Relaxed structures from a DFT study of these cases:
- bulk polar (Pca21) HfO2; stress-free
- bulk bcc Mo; stress-free
- a shorted capacitor of polar (Pca21) HfO2 (001) between Mo(110) electrodes; 6 cation planes thick, bcc Mo strained to fit the film, abrupt single-domain model

They can include metastable forms, forms that only their symmetry keeps from distorting, and reference structures, such as a clean host or a free molecule. Many lattices were held, and may come from another functional. Learned potentials proposed many of the starting structures, and made any amorphous part.

A periodic stack of film and electrode (36 Hf, 55 Mo and 72 O atoms), relaxed in r2SCAN+rVV10 with its third lattice vector free:
163
Lattice="5.2214 0 0 0 15.0354 0 -0.7205 1.2616 26.5867" pbc="T T T"
Hf 2.569 7.542 0.004
Hf 5.08 9.988 0.06
O 0.792 6.604 0.554
O 3.363 10.965 0.646
O 3.367 0.954 0.656
O 0.766 1.559 0.715
O 3.443 5.972 0.779
O 0.816 11.585 0.79
O 1.439 8.95 1.093
O 3.989 13.548 1.143
O 3.992 3.521 1.185
O 1.384 4.023 1.189
O 4.037 8.583 1.207
O 1.386 14.043 1.159
Hf 0.195 7.553 2.439
Hf 0.193 2.589 2.479
Hf 2.815 4.897 2.51
Hf 2.776 9.96 2.46
Hf 0.186 12.641 2.485
Hf 2.79 14.986 2.451
O 1.952 6.624 3.122
O 4.534 10.921 3.13
O 4.554 0.891 3.15
O 1.95 1.637 3.173
O 4.571 5.886 3.182
O 1.933 11.649 3.185
O 3.872 3.539 3.741
O 1.257 3.969 3.741
O 3.837 8.571 3.696
O 1.22 8.965 3.656
O 3.845 13.595 3.699
O 1.245 14.011 3.705
Hf 2.45 2.604 5.022
Hf 5.067 4.914 5.023
Hf 2.454 7.599 4.971
Hf 5.056 9.932 4.96
Hf 2.451 12.631 4.985
Hf 5.06 14.962 4.989
O 3.294 0.875 5.645
O 3.289 5.875 5.636
O 0.684 6.653 5.621
O 3.302 10.903 5.631
O 0.679 11.662 5.624
O 0.682 1.647 5.656
O 4.001 8.556 6.22
O 1.387 8.991 6.202
O 3.997 13.578 6.233
O 1.388 14.006 6.23
O 3.994 3.54 6.27
O 1.386 3.982 6.283
Hf 0.203 2.602 7.533
Hf 2.819 4.935 7.531
Hf 0.194 7.598 7.486
Hf 2.803 9.926 7.473
Hf 0.188 12.617 7.474
Hf 2.804 14.957 7.499
O 4.6 0.838 8.106
O 1.991 1.672 8.125
O 4.616 5.839 8.09
O 1.994 6.698 8.075
O 4.567 10.888 8.114
O 1.959 11.668 8.1
O 3.869 8.546 8.745
O 1.258 9.008 8.74
O 1.267 13.997 8.74
O 3.903 3.528 8.792
O 1.291 3.999 8.829
O 3.879 13.552 8.764
Hf 2.454 2.619 10.032
Hf -0.163 4.928 10.039
Hf 2.413 7.645 9.986
Hf -0.192 9.936 9.985
Hf 2.436 12.578 9.971
Hf -0.162 14.917 9.975
O 3.289 0.837 10.534
O 0.66 1.665 10.534
O 3.229 5.852 10.454
O 0.632 6.718 10.463
O 3.231 10.836 10.565
O 0.638 11.664 10.597
O 3.933 3.601 11.313
O 3.949 8.529 11.299
O 1.282 9.049 11.304
O 3.937 13.593 11.335
O 1.37 13.902 11.261
O 1.338 3.925 11.452
Hf 2.798 5.08 12.429
Hf 0.062 2.48 12.461
Hf 0.191 7.603 12.459
Hf 2.814 9.816 12.521
Hf 0.15 12.632 12.49
Hf 2.728 14.955 12.46
O 4.75 5.726 12.739
O 2.123 6.954 12.723
O 0.863 0.682 12.904
O 3.424 1.737 12.948
O 4.196 11.137 12.981
O 1.559 11.298 13.315
Mo -0.304 5.661 14.874
Mo 2.193 7.238 14.853
Mo 0.785 15.304 14.926
Mo 3.261 1.719 15.011
Mo 1.568 9.881 15.047
Mo 1.431 12.644 15.034
Mo 4.474 8.528 15.077
Mo 4.117 11.263 15.1
Mo 3.733 13.98 15.096
Mo 0.32 3.089 15.24
Mo 2.678 4.408 15.203
Mo 4.587 0.983 17.228
Mo 1.735 2.322 17.246
Mo 1.235 5.169 17.216
Mo 3.61 6.492 17.181
Mo 0.758 7.816 17.159
Mo 3.109 9.203 17.196
Mo 0.289 10.588 17.213
Mo 2.672 11.941 17.215
Mo -0.141 13.321 17.221
Mo 2.213 14.683 17.215
Mo 4.093 3.75 17.255
Mo 3.169 1.675 19.416
Mo 0.311 3.049 19.404
Mo 2.663 4.438 19.383
Mo -0.188 5.815 19.383
Mo 2.185 7.181 19.394
Mo 4.558 8.52 19.393
Mo 1.723 9.88 19.385
Mo 4.108 11.258 19.409
Mo 1.258 12.625 19.42
Mo 3.629 13.977 19.417
Mo 0.785 15.34 19.411
Mo 1.71 2.362 21.565
Mo 4.124 3.744 21.572
Mo 1.265 5.105 21.558
Mo 3.6 6.485 21.588
Mo 0.765 7.865 21.608
Mo 3.138 9.167 21.626
Mo 0.274 10.541 21.582
Mo 2.645 11.914 21.608
Mo -0.17 13.341 21.647
Mo 2.197 14.683 21.632
Mo 4.553 16.032 21.641
Mo 2.648 4.321 23.622
Mo -0.082 5.844 23.624
Mo 3.117 1.781 23.715
Mo 4.144 11.238 23.706
Mo 1.348 12.557 23.66
Mo 0.216 3.036 23.827
Mo 1.686 9.762 23.807
Mo 0.787 15.51 23.82
Mo 2.235 7.049 23.865
Mo 4.435 8.354 23.867
Mo 3.588 13.869 23.888
O 0.575 11.189 25.07
O 3.351 9.949 25.228
O 2.618 15.386 25.21
O 0.003 4.625 25.34
O 2.56 5.466 25.383
O -0.088 14.548 25.415
Hf 4.312 6.152 26.51
Hf 1.7 13.896 26.539
Hf 4.316 16.228 26.543
Hf 1.689 3.895 26.55
